Computed properties of Ca3ZrCAs2 (P-6m2)

This crystal was modelled from Ca3TiCAs2 (P-6m2; itself a randomly generated crystal) by replacing Ti by Zr.

Method
PBE: plane-wave DFT (Quantum ESPRESSO), gave the structure
MACE-MPA-0: machine-learned potential, relaxed for itself
r2SCAN: meta-GGA DFT (our DFT code), relaxed for itself

Computing times, on virtual CPUs of a shared Intel Xeon (Granite Rapids) server
Method | k-points | One run
PBE (Quantum ESPRESSO) | 12×12×3 | 77 s on 8 CPUs
r2SCAN (our DFT code) | 12×12×3 | not given
MACE-MPA-0 | n/a | under 1 s on 1 CPU
One run is the wall time to compute the 7-atom cell from scratch, at fixed geometry with those k-points, plus any analysis of its bands, orbitals and charges, which differs between methods.

The cell's proportions changed by 26% as it relaxed. A machine-learned potential finds that this structure, once disturbed, distorts and gains at least 126 meV per atom. The density of states is a broadened average over interpolated bands, and can be 20% or more from the value at the Fermi level itself. The orbitals' densities at the program's own Fermi level add up to more than the PBE density of states. Two such values in three are over 10% too low, and some by half. The formation energy's elemental references include diamond-cubic C.

Structure
data_Ca3ZrCAs2
_symmetry_space_group_name_H-M 'P-6m2'
_symmetry_Int_Tables_number 187
_cell_length_a 4.195
_cell_length_b 4.195
_cell_length_c 11.282
_cell_angle_alpha 90
_cell_angle_beta 90
_cell_angle_gamma 120
loop_
_atom_site_label
_atom_site_fract_x
_atom_site_fract_y
_atom_site_fract_z
C1 0.6667 0.3333 0
Ca1 0.6667 0.3333 0.2271
Ca2 0.3333 0.6667 0.5
Zr1 0 0 0
As1 0 0 0.3435

Properties
Property | PBE | MACE-MPA-0 | r2SCAN
Formation energy (eV/atom) | −0.525 | −0.504 | −0.692
Volume per atom (Å³) | 24.56 | 25.54 | 24.44
Density of states at E_F (states/eV per atom) | 0.41 | n/a | n/a

It has no band gap in PBE, and the states at the Fermi level are mainly As p, Zr d and Ca d.

Stability
At 0 K, MACE-MPA-0 finds it unstable against strain.